Relaxed structures from a DFT study of these cases:
- an O vacancy with added H near the interface of amorphous Al2O3 on bixbyite In2O3(001)
- an O vacancy near the interface of amorphous Al2O3 on bixbyite In2O3(001)

They can include metastable forms and reference structures, such as a clean host or a free molecule. Learned potentials proposed many of the starting structures, and made any amorphous part.

A periodic cell (Al44HIn48O137, charge +2, net moment 1 μB), relaxed in r2SCAN:
230
Lattice="10.1571 0 0 0 10.1571 0 0 0 26.5713" pbc="T T T"
O 9.596 3.178 -0.002
O 6.544 3.988 0.16
O 1.971 4.545 0.223
O 3.867 9.418 0.33
In 2.655 7.711 0.874
In 0.078 4.965 0.967
In 0.2 9.787 1.027
In 7.884 2.66 1.12
In 5.26 5.376 1.144
In 7.567 7.714 1.095
In 5.273 0.535 1.224
In 2.707 2.793 1.175
O 9.308 1.198 2.092
O 1.16 6.389 2.13
O 6.296 9.071 2.116
O 4.183 4.019 2.294
O 3.963 6.756 2.287
O 9.045 8.623 2.439
O 1.703 9.114 2.387
O 3.654 1.309 2.535
O 8.782 4.114 2.479
O 6.734 6.29 2.471
O 6.502 1.703 2.626
O 1.409 3.57 2.689
In 7.815 0.083 3.291
In 2.62 5.217 3.275
In 9.972 2.635 3.621
In 0.463 7.744 3.586
In 5.485 7.73 3.586
In 4.922 2.628 3.73
In 2.651 0.088 3.925
In 7.783 5.214 3.972
O 3.992 8.668 4.745
O 1.322 1.639 4.817
O 6.446 3.678 4.79
O 9.062 6.817 4.753
O 6.768 9.181 4.839
O 8.723 1.251 4.856
O 1.72 6.315 4.877
O 3.646 4.077 5.036
O 6.309 6.455 5.188
O 1.235 9.057 5.199
O 4.106 1.274 5.255
O 9.215 4.002 5.3
In 5.252 4.945 6.138
In 0.117 0.437 6.187
In 2.678 2.564 6.159
In 7.72 2.649 6.19
In 0.079 5.711 6.164
In 2.668 7.737 6.186
In 7.721 7.788 6.18
In 5.22 9.913 6.189
H 0.31 3.482 6.413
O 1.006 3.849 7.019
O 6.3 1.344 7.191
O 9.171 9.083 7.18
O 4.073 6.308 7.253
O 8.673 6.348 7.536
O 3.626 9.127 7.539
O 1.713 1.267 7.582
O 9.089 1.706 7.62
O 6.622 4.105 7.563
O 1.299 6.75 7.646
O 6.397 8.735 7.624
In 7.741 0.139 8.417
In 2.652 5.379 8.559
In 0.44 2.598 8.839
In 5.629 2.659 8.836
In 4.88 7.812 8.798
In 9.922 7.783 8.791
In 2.675 0.138 9.099
In 7.734 5.252 9.099
O 4 1.794 9.846
O 9.1 3.666 9.868
O 1.69 4.102 9.866
O 6.416 6.833 9.862
O 1.333 8.741 9.882
O 8.724 9.213 9.948
O 6.81 1.271 9.963
O 3.644 6.452 10.025
O 6.373 4.072 10.32
O 9.177 6.428 10.318
O 4.093 9.205 10.322
O 1.275 1.342 10.374
In 7.798 2.727 11.325
In 0.118 4.902 11.322
In 5.272 5.629 11.342
In 7.731 7.804 11.326
In 0.119 9.989 11.344
In 5.193 0.553 11.364
In 2.689 2.691 11.354
In 2.693 7.877 11.365
O 4.121 4.062 12.155
O 6.287 9.152 12.242
O 1.233 6.454 12.328
O 9.186 1.386 12.379
O 6.411 1.844 12.632
O 6.818 6.378 12.637
O 1.346 3.674 12.701
O 8.755 4.144 12.664
O 4.038 6.901 12.713
O 9.108 8.766 12.668
O 1.687 9.226 12.678
O 3.626 1.333 12.822
In 2.718 5.3 13.397
In 7.677 0.153 13.453
In 4.928 2.779 13.874
In 0.423 7.741 13.854
In 9.994 2.762 13.95
In 5.505 7.769 13.985
In 7.885 5.335 14.205
In 2.547 0.117 14.313
O 3.826 4.293 14.813
O 8.929 7.007 14.912
O 6.983 8.983 14.889
O 4.154 9.1 15.009
O 1.072 1.479 15.105
O 6.728 3.604 15.085
O 8.687 1.16 15.195
O 5.814 1.282 15.174
O 2.109 6.347 15.228
O 6.093 6.161 15.278
O 9.376 4.204 15.373
O 1.106 8.974 15.44
Al 7.262 2.034 15.795
Al 8.011 8.116 15.961
Al 4.774 0.212 16.08
Al 10.144 0.221 16.118
O 3.345 1.234 16.284
Al 6.037 4.75 16.284
Al 3.101 4.982 16.302
O 1.64 3.942 16.457
Al 1.732 7.357 16.688
Al 1.916 2.156 16.782
Al 0.081 4.813 16.782
O 9.135 9.102 16.932
O 4.638 4.104 17.147
O 0.186 6.545 17.253
O 7.053 7.638 17.348
O 7.494 4.893 17.386
O 5.648 9.992 17.523
O 0.617 1.135 17.555
O 7.333 2.113 17.551
O 3.041 6.26 17.585
O 1.453 8.591 17.99
Al 8.034 3.503 18.446
O 9.802 3.991 18.394
Al 7.484 6.328 18.399
Al 9.856 8.148 18.351
O 2.427 2.834 18.531
Al 5.879 8.434 18.483
Al 4.154 3.241 18.607
Al 6.533 0.879 18.71
O 4.192 8.225 18.943
O 5.963 6.517 19.237
Al 0.736 0.73 19.296
Al 3.793 6.426 19.304
Al 2.589 8.777 19.304
O 5.006 1.836 19.379
O 8.79 6.981 19.431
Al 1.105 3.603 19.496
O 6.838 9.438 19.568
O 9.743 9.532 19.631
O 6.907 3.943 19.708
O 4.207 4.6 19.711
O 2.434 0.3 19.782
O 7.709 1.478 20.018
O 2.19 7.264 20.105
O 0.279 2.193 20.224
Al 5.904 5.301 20.607
O 1.829 4.731 20.656
Al 8.224 9.882 20.659
Al 3.939 1.024 20.775
Al 6.505 2.582 20.916
O 4.382 6.36 21.197
Al 8.505 6.838 21.24
Al 1.55 6.331 21.441
O 3.099 2.442 21.54
Al 3.631 4.236 21.51
O 5.559 1.222 21.73
Al 9.328 2.301 21.66
O 7.257 5.734 21.699
O 5.447 3.941 21.785
O 7.858 8.419 21.791
O 3.738 9.492 21.769
O 9.15 0.56 22.04
O 10.001 6.18 21.954
O 7.795 3.001 22.085
Al 4.004 7.735 22.213
O 0.234 3.403 22.605
O 2.36 7.305 22.744
Al 1.919 2.812 22.944
O 1.476 0.947 22.962
Al 6.909 4.237 23.073
O 2.838 4.466 23.111
Al 2.927 10.148 23.187
Al 6.923 8.315 23.338
Al 10.15 0.053 23.398
Al 9.948 4.99 23.367
Al 5.712 1.186 23.475
O 5.207 7.759 23.526
O 0.111 8.54 23.924
O 6.88 10.026 23.988
O 4.09 0.913 24.125
O 8.417 4.697 24.125
O 6.163 2.726 24.164
O 6.091 5.381 24.16
O 7.94 7.381 24.41
O 0.875 5.846 24.51
Al 1.744 7.637 24.461
O 2.509 9.284 24.615
O 1.717 3.01 24.724
O 9.482 1.011 24.795
Al 4.855 6.395 24.891
Al 2.43 4.787 25.039
Al 7.486 5.801 25.223
O 3.141 6.774 25.347
Al 7.908 0.332 25.375
Al 9.445 7.76 25.365
Al 0.461 2.176 25.602
Al 5.332 3.225 25.626
O 4.223 4.613 25.619
Al 3.213 0.417 25.734
O 6.052 6.752 26.277
O 0.871 8.034 26.303
O 8.601 9.122 26.299
O 4.231 1.963 26.443
O 6.933 1.154 26.523
O 8.795 6.32 26.503
O 1.581 1.084 26.563

A periodic cell (Al44HIn48O137, charge +2, net moment 1 μB), relaxed in r2SCAN:
230
Lattice="10.1571 0 0 0 10.1571 0 0 0 26.5713" pbc="T T T"
O 6.528 3.963 0.184
O 1.981 4.568 0.269
O 3.885 9.436 0.293
In 2.663 7.77 0.82
In 0.029 4.971 0.91
In 0.185 9.783 1.032
In 7.896 2.646 1.117
In 5.27 5.364 1.145
In 7.556 7.712 1.093
In 5.289 0.529 1.202
In 2.699 2.761 1.18
O 9.314 1.197 2.089
O 1.052 6.429 2.089
O 6.286 9.064 2.111
O 3.949 6.775 2.209
O 4.181 4.024 2.355
O 9.03 8.616 2.443
O 1.702 9.105 2.373
O 3.675 1.29 2.526
O 8.783 4.115 2.455
O 6.727 6.287 2.479
O 6.523 1.688 2.611
O 1.422 3.536 2.697
In 2.549 5.283 3.03
In 7.818 0.07 3.3
In 9.966 2.637 3.642
In 0.436 7.74 3.606
In 5.494 7.73 3.598
In 4.963 2.585 3.71
In 2.646 0.083 3.917
In 7.802 5.205 3.981
O 3.994 8.687 4.73
O 1.316 1.601 4.799
O 6.389 3.676 4.816
O 9.138 6.756 4.797
O 6.774 9.16 4.837
O 8.719 1.235 4.85
O 1.852 6.166 4.875
O 3.58 4.202 5.247
O 6.348 6.451 5.185
O 1.231 9.02 5.174
O 4.097 1.347 5.263
O 9.181 3.983 5.26
H 2.917 4.939 5.361
In 0.1 0.421 6.193
In 2.589 2.519 6.211
In 7.75 2.641 6.208
In 5.359 4.978 6.243
In 0.137 5.521 6.214
In 2.666 7.737 6.186
In 7.765 7.762 6.191
In 5.225 9.922 6.194
O 6.309 1.334 7.18
O 1.387 4.004 7.222
O 9.162 9.078 7.177
O 4.064 6.295 7.252
O 8.702 6.299 7.539
O 3.631 9.139 7.521
O 1.666 1.196 7.578
O 9.098 1.704 7.626
O 6.702 4.076 7.587
O 1.284 6.811 7.597
O 6.398 8.711 7.61
In 7.738 0.132 8.419
In 2.555 5.355 8.533
In 5.617 2.648 8.841
In 0.472 2.664 8.79
In 4.866 7.79 8.787
In 9.918 7.771 8.783
In 2.662 0.124 9.112
In 7.758 5.243 9.13
O 3.982 1.779 9.854
O 9.105 3.659 9.868
O 6.409 6.819 9.856
O 1.323 8.729 9.884
O 8.717 9.2 9.94
O 6.798 1.258 9.96
O 1.686 4.123 9.987
O 3.619 6.421 9.991
O 1.257 1.35 10.349
O 6.37 4.059 10.324
O 9.185 6.428 10.333
O 4.086 9.181 10.315
In 7.801 2.714 11.317
In 0.123 4.889 11.347
In 5.255 5.614 11.326
In 7.722 7.797 11.321
In 0.113 9.994 11.328
In 5.179 0.541 11.361
In 2.666 2.684 11.369
In 2.679 7.851 11.352
O 4.12 4.048 12.167
O 6.277 9.143 12.239
O 1.229 6.448 12.348
O 9.184 1.382 12.382
O 6.409 1.832 12.625
O 6.808 6.369 12.629
O 8.749 4.132 12.668
O 4.032 6.891 12.7
O 9.098 8.77 12.658
O 1.681 9.222 12.668
O 3.622 1.324 12.826
O 1.35 3.662 12.76
In 7.67 0.151 13.445
In 2.719 5.291 13.407
In 0.411 7.75 13.84
In 4.928 2.779 13.861
In 9.985 2.754 13.962
In 5.5 7.767 13.969
In 7.882 5.335 14.198
In 2.542 0.108 14.303
O 3.854 4.308 14.825
O 8.927 7.007 14.91
O 6.975 8.985 14.884
O 4.15 9.097 15.007
O 1.07 1.466 15.112
O 6.727 3.605 15.079
O 8.684 1.159 15.196
O 5.809 1.287 15.171
O 2.118 6.337 15.239
O 6.102 6.173 15.277
O 9.369 4.202 15.382
O 1.106 8.962 15.44
Al 7.259 2.037 15.79
Al 8.002 8.114 15.953
Al 4.77 0.214 16.071
Al 10.142 0.217 16.118
O 3.344 1.233 16.293
Al 6.023 4.751 16.267
Al 3.1 4.988 16.303
O 1.643 3.94 16.459
Al 1.73 7.365 16.678
Al 1.913 2.152 16.778
Al 0.086 4.817 16.778
O 9.129 9.098 16.927
O 4.637 4.11 17.156
O 0.188 6.548 17.255
O 7.044 7.646 17.347
O 7.48 4.898 17.38
O 7.332 2.118 17.549
O 5.645 10.002 17.518
O 0.611 1.136 17.558
O 3.044 6.266 17.59
O 1.449 8.596 17.986
Al 9.853 8.146 18.342
Al 8.03 3.515 18.433
O 9.799 3.997 18.394
Al 7.47 6.331 18.39
O 2.423 2.833 18.536
Al 5.874 8.447 18.472
Al 4.149 3.243 18.605
Al 6.532 0.886 18.703
O 4.193 8.235 18.947
O 5.949 6.514 19.233
Al 0.732 0.732 19.294
Al 3.806 6.431 19.295
Al 2.587 8.781 19.296
O 5.005 1.841 19.38
O 8.779 6.98 19.426
Al 1.101 3.606 19.493
O 6.834 9.444 19.562
O 9.741 9.53 19.629
O 6.911 3.945 19.708
O 4.203 4.598 19.715
O 2.43 0.302 19.785
O 7.708 1.478 20.019
O 2.193 7.269 20.103
O 0.279 2.197 20.227
Al 5.901 5.297 20.601
Al 8.222 9.886 20.648
O 1.822 4.729 20.665
Al 3.936 1.032 20.766
Al 6.505 2.583 20.909
O 4.379 6.356 21.201
Al 8.497 6.84 21.231
Al 1.541 6.336 21.426
O 3.098 2.445 21.548
Al 3.629 4.243 21.512
O 5.556 1.225 21.725
Al 9.328 2.305 21.658
O 7.25 5.739 21.699
O 5.447 3.941 21.785
O 7.851 8.424 21.781
O 3.736 9.494 21.767
O 9.149 0.563 22.035
O 9.995 6.184 21.952
O 7.794 3.002 22.086
Al 3.995 7.736 22.204
O 0.233 3.401 22.62
O 2.351 7.301 22.737
O 1.474 0.958 22.974
Al 1.924 2.823 22.953
Al 6.903 4.244 23.062
O 2.847 4.466 23.125
Al 2.926 10.155 23.177
Al 6.911 8.328 23.319
Al 10.149 0.054 23.386
Al 9.945 4.994 23.363
Al 5.709 1.198 23.467
O 5.198 7.764 23.522
O 0.108 8.54 23.909
O 6.871 10.033 23.978
O 4.084 0.927 24.116
O 8.41 4.713 24.117
O 6.159 2.733 24.165
O 6.078 5.381 24.157
O 7.931 7.402 24.393
Al 1.736 7.641 24.442
O 0.869 5.842 24.519
O 2.51 9.287 24.604
O 1.725 3.022 24.744
O 9.48 1.003 24.788
Al 4.85 6.404 24.886
Al 2.431 4.796 25.055
Al 7.478 5.829 25.194
O 3.134 6.779 25.337
Al 7.904 0.33 25.361
Al 9.437 7.776 25.351
Al 0.461 2.165 25.589
Al 5.328 3.231 25.625
O 4.221 4.623 25.641
Al 3.214 0.435 25.712
O 6.054 6.751 26.27
O 0.863 8.049 26.284
O 8.593 9.124 26.296
O 4.227 1.972 26.441
O 6.934 1.154 26.51
O 9.59 3.173 26.54
O 8.781 6.332 26.48
O 1.582 1.083 26.558

A periodic cell (Al44HIn48O137, charge +1), relaxed in r2SCAN:
230
Lattice="10.1571 0 0 0 10.1571 0 0 0 26.5713" pbc="T T T"
O 6.557 3.985 0.142
O 1.971 4.527 0.206
O 3.873 9.4 0.328
In 2.658 7.698 0.899
In 0.092 4.938 0.996
In 0.212 9.768 1.047
In 7.888 2.647 1.127
In 7.584 7.693 1.116
In 5.275 0.515 1.236
In 2.718 2.784 1.17
In 5.291 5.368 1.167
O 9.317 1.185 2.08
O 1.176 6.385 2.131
O 6.303 9.046 2.119
O 4.2 3.994 2.254
O 3.986 6.743 2.294
O 1.714 9.1 2.4
O 3.658 1.298 2.527
O 8.776 4.1 2.475
O 6.755 6.275 2.497
O 9.062 8.595 2.452
O 6.509 1.685 2.626
O 1.403 3.58 2.653
In 7.828 0.061 3.287
In 2.645 5.207 3.278
In 9.997 2.632 3.631
In 0.475 7.716 3.629
In 5.505 7.707 3.628
In 4.922 2.622 3.736
In 2.66 0.095 3.944
In 7.801 5.195 4.009
O 4.008 8.676 4.748
O 8.772 1.204 4.828
O 1.344 1.651 4.808
O 6.444 3.646 4.81
O 9.106 6.771 4.812
O 6.784 9.16 4.836
O 3.645 4.083 4.948
O 1.75 6.314 4.873
O 6.317 6.409 5.234
O 1.246 9.067 5.2
O 4.09 1.289 5.263
O 9.232 3.995 5.263
In 7.797 2.591 6.133
In 0.157 0.453 6.213
In 2.659 2.626 6.168
In 5.2 4.878 6.186
In 0.191 5.557 6.202
In 2.673 7.751 6.199
In 7.758 7.789 6.19
In 5.23 9.938 6.19
H 7.69 5.04 6.962
O 6.338 1.395 7.141
O 1.4 4.043 7.222
O 4.069 6.332 7.239
O 9.16 9.118 7.186
O 7.079 4.371 7.348
O 3.628 9.165 7.538
O 1.718 1.273 7.574
O 9.123 1.73 7.622
O 8.722 6.338 7.558
O 1.3 6.83 7.643
O 6.399 8.752 7.616
In 7.716 0.203 8.415
In 2.605 5.336 8.512
In 5.341 2.735 8.713
In 0.489 2.704 8.768
In 4.859 7.807 8.768
In 9.922 7.821 8.773
In 2.643 0.144 9.111
In 7.792 5.312 9.237
O 6.689 1.341 9.888
O 3.916 1.733 9.948
O 9.11 3.692 9.876
O 6.409 6.866 9.867
O 1.305 8.765 9.9
O 8.687 9.25 9.944
O 1.69 4.143 9.997
O 3.62 6.428 9.992
O 6.325 4.09 10.206
O 4.073 9.169 10.317
O 1.202 1.379 10.35
O 9.207 6.488 10.372
In 7.741 2.723 11.245
In 5.16 0.562 11.329
In 5.232 5.622 11.301
In 7.702 7.846 11.325
In 2.669 7.861 11.341
In 0.088 10.022 11.326
In 2.629 2.683 11.389
In 0.127 4.897 11.352
O 4.111 4.056 12.167
O 6.252 9.174 12.245
O 9.136 1.404 12.369
O 1.225 6.457 12.359
O 6.386 1.857 12.607
O 8.714 4.138 12.64
O 6.79 6.382 12.613
O 4.019 6.899 12.701
O 9.077 8.802 12.67
O 1.662 9.231 12.669
O 1.332 3.675 12.781
O 3.597 1.336 12.862
In 7.635 0.179 13.447
In 2.719 5.3 13.41
In 0.391 7.767 13.827
In 4.912 2.78 13.857
In 9.951 2.75 13.944
In 5.487 7.771 13.961
In 7.865 5.336 14.176
In 2.532 0.108 14.304
O 3.853 4.313 14.832
O 8.916 7.004 14.899
O 6.964 8.983 14.881
O 4.136 9.089 15.016
O 1.049 1.465 15.11
O 6.714 3.601 15.08
O 8.668 1.159 15.199
O 5.802 1.277 15.167
O 6.098 6.173 15.272
O 2.119 6.329 15.25
O 9.353 4.201 15.369
O 1.095 8.956 15.443
Al 7.244 2.036 15.794
Al 7.989 8.107 15.946
Al 4.761 0.208 16.073
Al 10.128 0.213 16.113
O 3.335 1.229 16.294
Al 6.01 4.75 16.261
Al 3.087 4.983 16.308
O 1.629 3.932 16.455
Al 1.717 7.356 16.68
Al 1.899 2.145 16.772
Al 0.07 4.809 16.767
O 9.117 9.092 16.923
O 4.63 4.102 17.159
O 0.171 6.54 17.247
O 7.038 7.638 17.346
O 7.468 4.891 17.379
O 5.635 9.989 17.521
O 0.602 1.123 17.556
O 7.319 2.107 17.552
O 3.025 6.251 17.603
O 1.437 8.581 17.993
Al 9.839 8.138 18.341
Al 8.016 3.506 18.431
O 9.786 3.986 18.384
Al 7.466 6.323 18.391
O 2.413 2.824 18.529
Al 5.863 8.43 18.478
Al 4.14 3.229 18.605
Al 6.522 0.871 18.709
O 4.179 8.219 18.946
O 5.949 6.507 19.236
Al 0.723 0.719 19.293
Al 3.783 6.417 19.308
Al 2.574 8.765 19.306
O 4.995 1.826 19.381
O 8.775 6.971 19.426
Al 1.088 3.596 19.486
O 6.823 9.427 19.567
O 9.727 9.521 19.627
O 6.899 3.93 19.706
O 4.198 4.586 19.715
O 2.42 0.288 19.785
O 7.697 1.461 20.022
O 2.181 7.256 20.114
O 0.266 2.185 20.217
O 1.816 4.721 20.645
Al 5.896 5.289 20.605
Al 8.212 9.869 20.659
Al 3.933 1.01 20.776
Al 6.496 2.571 20.915
O 4.375 6.351 21.197
Al 8.499 6.826 21.235
Al 1.548 6.316 21.449
O 3.092 2.428 21.538
Al 3.623 4.22 21.505
O 5.554 1.21 21.731
Al 9.319 2.288 21.656
O 7.252 5.721 21.692
O 5.44 3.929 21.785
O 7.851 8.406 21.792
O 3.733 9.48 21.768
O 9.144 0.547 22.038
O 9.995 6.168 21.951
O 7.788 2.989 22.081
Al 4 7.723 22.22
O 0.225 3.39 22.597
O 2.356 7.296 22.75
Al 1.908 2.799 22.937
O 1.47 0.931 22.953
Al 6.906 4.224 23.075
O 2.819 4.459 23.094
Al 2.922 10.136 23.188
Al 6.923 8.298 23.346
Al 10.145 0.04 23.399
Al 9.944 4.978 23.367
Al 5.713 1.171 23.478
O 5.206 7.748 23.528
O 0.107 8.529 23.927
O 6.883 10.012 23.991
O 4.09 0.899 24.12
O 8.415 4.681 24.124
O 6.162 2.715 24.16
O 6.096 5.377 24.154
O 7.942 7.364 24.415
O 0.874 5.834 24.502
Al 1.744 7.626 24.474
O 2.509 9.274 24.615
O 1.713 2.993 24.712
O 9.481 0.999 24.794
Al 4.852 6.367 24.901
Al 2.427 4.774 25.033
Al 7.487 5.78 25.235
O 3.142 6.76 25.347
Al 7.911 0.316 25.384
Al 9.445 7.746 25.375
Al 0.464 2.162 25.607
Al 5.334 3.211 25.628
O 4.221 4.592 25.588
Al 3.219 0.403 25.737
O 6.056 6.732 26.281
O 0.878 8.019 26.299
O 8.605 9.108 26.307
O 4.239 1.944 26.435
O 6.93 1.146 26.52
O 8.8 6.304 26.508
O 1.587 1.07 26.557
O 9.595 3.168 26.562

A periodic cell (Al44HIn48O137, charge +3), relaxed in HSE06:
230
Lattice="10.1571 0 0 0 10.1571 0 0 0 26.5713" pbc="T T T"
O 6.491 3.946 0.213
O 1.959 4.597 0.329
O 3.886 9.493 0.301
In 2.703 7.838 0.77
In 10.137 4.987 0.899
In 0.162 9.81 1.018
In 7.866 2.647 1.13
In 5.264 5.365 1.143
In 7.505 7.742 1.07
In 5.269 0.577 1.233
In 2.683 2.743 1.195
O 9.278 1.196 2.096
O 6.241 9.072 2.123
O 0.921 6.364 2.228
O 3.906 6.778 2.162
O 4.177 4.033 2.352
O 8.958 8.658 2.435
O 1.668 9.1 2.361
O 8.781 4.094 2.468
O 6.721 6.295 2.483
O 3.66 1.296 2.558
O 6.471 1.708 2.656
O 1.454 3.468 2.753
In 2.524 5.259 2.917
In 7.757 0.098 3.305
In 9.956 2.604 3.629
In 5.503 7.712 3.596
In 0.327 7.812 3.556
In 4.894 2.624 3.796
In 2.669 0.022 3.907
In 7.818 5.186 3.975
O 3.988 8.596 4.736
O 1.28 1.498 4.771
O 6.468 3.658 4.811
O 9.188 6.716 4.828
O 8.712 1.204 4.862
O 6.772 9.13 4.851
O 2.048 5.923 4.978
O 6.368 6.427 5.186
O 1.236 8.914 5.162
O 4.062 1.21 5.275
O 9.206 3.945 5.28
O 3.72 3.969 5.279
H 2.658 5.2 5.307
In 2.534 2.494 6.111
In 0.098 0.377 6.185
In 7.75 2.611 6.205
In 5.336 4.945 6.18
In 2.69 7.713 6.21
In 7.767 7.73 6.197
In 5.236 9.883 6.205
In 0.101 5.465 6.264
O 6.322 1.308 7.205
O 1.414 3.987 7.244
O 9.169 9.044 7.173
O 4.057 6.229 7.277
O 1.689 1.192 7.544
O 3.648 9.09 7.536
O 9.107 1.678 7.624
O 6.595 4.05 7.611
O 8.685 6.261 7.553
O 1.26 6.797 7.564
O 6.41 8.686 7.62
In 7.762 0.097 8.422
In 2.514 5.397 8.555
In 0.49 2.646 8.784
In 4.883 7.771 8.807
In 9.926 7.76 8.797
In 5.74 2.588 8.903
In 2.685 0.128 9.094
In 7.755 5.223 9.148
O 4.011 1.831 9.76
O 9.123 3.641 9.859
O 6.416 6.797 9.871
O 1.35 8.723 9.865
O 8.746 9.177 9.934
O 6.855 1.203 9.998
O 1.7 4.125 9.976
O 3.622 6.431 9.99
O 1.301 1.345 10.327
O 6.41 4.038 10.35
O 9.202 6.407 10.324
O 4.101 9.208 10.309
In 5.279 5.609 11.349
In 7.746 7.784 11.335
In 0.145 9.992 11.325
In 5.205 0.522 11.388
In 2.701 2.692 11.352
In 7.847 2.704 11.352
In 0.145 4.886 11.355
In 2.701 7.86 11.362
O 4.138 4.051 12.158
O 6.313 9.132 12.238
O 9.219 1.371 12.381
O 1.251 6.449 12.356
O 6.431 1.821 12.626
O 6.833 6.355 12.626
O 9.127 8.769 12.639
O 1.373 3.659 12.737
O 8.782 4.13 12.669
O 4.056 6.887 12.694
O 1.705 9.229 12.652
O 3.649 1.324 12.787
In 2.738 5.29 13.414
In 7.702 0.138 13.452
In 0.42 7.754 13.84
In 4.946 2.765 13.868
In 10.021 2.755 13.967
In 5.522 7.757 13.98
In 7.901 5.323 14.208
In 2.556 0.103 14.305
O 3.857 4.282 14.815
O 8.94 7.001 14.889
O 7.001 8.968 14.873
O 4.181 9.112 14.97
O 1.083 1.459 15.099
O 6.74 3.6 15.081
O 8.696 1.154 15.188
O 5.827 1.287 15.172
O 2.151 6.32 15.25
O 6.12 6.156 15.268
O 9.385 4.191 15.373
O 1.114 8.966 15.412
Al 7.277 2.032 15.796
Al 8.021 8.099 15.952
Al 0.005 0.204 16.111
Al 4.787 0.211 16.065
O 3.351 1.22 16.259
Al 6.039 4.744 16.273
Al 3.112 4.965 16.305
O 1.65 3.921 16.454
Al 1.741 7.311 16.706
Al 1.931 2.139 16.777
Al 0.091 4.792 16.782
O 9.149 9.084 16.916
O 4.646 4.104 17.151
O 0.187 6.524 17.247
O 7.058 7.64 17.346
O 7.489 4.893 17.388
O 0.636 1.118 17.55
O 5.646 9.998 17.521
O 7.339 2.113 17.554
O 3.041 6.234 17.605
O 1.458 8.569 17.98
Al 9.858 8.145 18.34
Al 8.033 3.507 18.443
O 9.805 3.98 18.392
Al 7.484 6.329 18.397
O 2.437 2.827 18.532
Al 5.885 8.441 18.477
Al 4.16 3.248 18.611
Al 6.531 0.886 18.71
O 4.199 8.219 18.938
O 5.97 6.52 19.246
Al 0.741 0.73 19.292
Al 3.801 6.425 19.308
Al 2.596 8.774 19.289
O 5.007 1.844 19.385
O 8.793 6.981 19.428
Al 1.111 3.596 19.49
O 6.843 9.447 19.559
O 9.748 9.533 19.619
O 6.917 3.944 19.716
O 4.214 4.601 19.721
O 2.437 0.292 19.783
O 7.709 1.479 20.028
O 2.207 7.272 20.111
O 0.284 2.192 20.224
Al 5.906 5.3 20.605
Al 8.232 9.887 20.643
O 1.829 4.729 20.656
Al 3.932 1.04 20.774
Al 6.505 2.585 20.916
O 4.377 6.356 21.203
Al 8.502 6.843 21.232
Al 1.552 6.331 21.427
Al 3.629 4.245 21.516
O 3.092 2.448 21.561
O 5.548 1.235 21.731
Al 9.325 2.305 21.653
O 7.257 5.74 21.706
O 5.449 3.948 21.793
O 7.856 8.427 21.782
O 3.731 9.504 21.783
O 9.162 0.562 22.035
O 10.005 6.192 21.954
O 7.792 2.998 22.096
Al 3.991 7.742 22.2
O 0.226 3.408 22.619
O 2.352 7.308 22.738
O 1.471 0.979 23.016
Al 1.916 2.843 22.965
Al 6.91 4.253 23.06
O 2.83 4.478 23.124
Al 2.922 0.011 23.187
Al 6.908 8.342 23.315
Al 10.145 0.071 23.403
Al 9.953 5.006 23.36
Al 5.7 1.213 23.469
O 5.2 7.758 23.517
O 0.117 8.559 23.938
O 6.857 10.044 23.985
O 4.076 0.948 24.123
O 8.416 4.737 24.116
O 6.155 2.738 24.181
O 6.08 5.375 24.175
O 7.931 7.431 24.401
Al 1.737 7.652 24.43
O 0.864 5.863 24.536
O 2.513 9.299 24.62
O 9.463 1.015 24.803
O 1.696 3.066 24.763
Al 4.844 6.406 24.88
Al 2.408 4.817 25.083
Al 7.482 5.858 25.176
O 3.13 6.803 25.347
Al 7.885 0.34 25.368
Al 9.439 7.79 25.364
Al 0.438 2.188 25.592
Al 5.307 3.255 25.621
O 4.198 4.646 25.645
Al 3.21 0.472 25.708
O 6.045 6.755 26.273
O 0.855 8.057 26.334
O 8.586 9.136 26.304
O 4.203 1.998 26.448
O 6.928 1.14 26.546
O 8.762 6.353 26.488
O 1.563 1.106 26.563
O 9.568 3.179 26.562
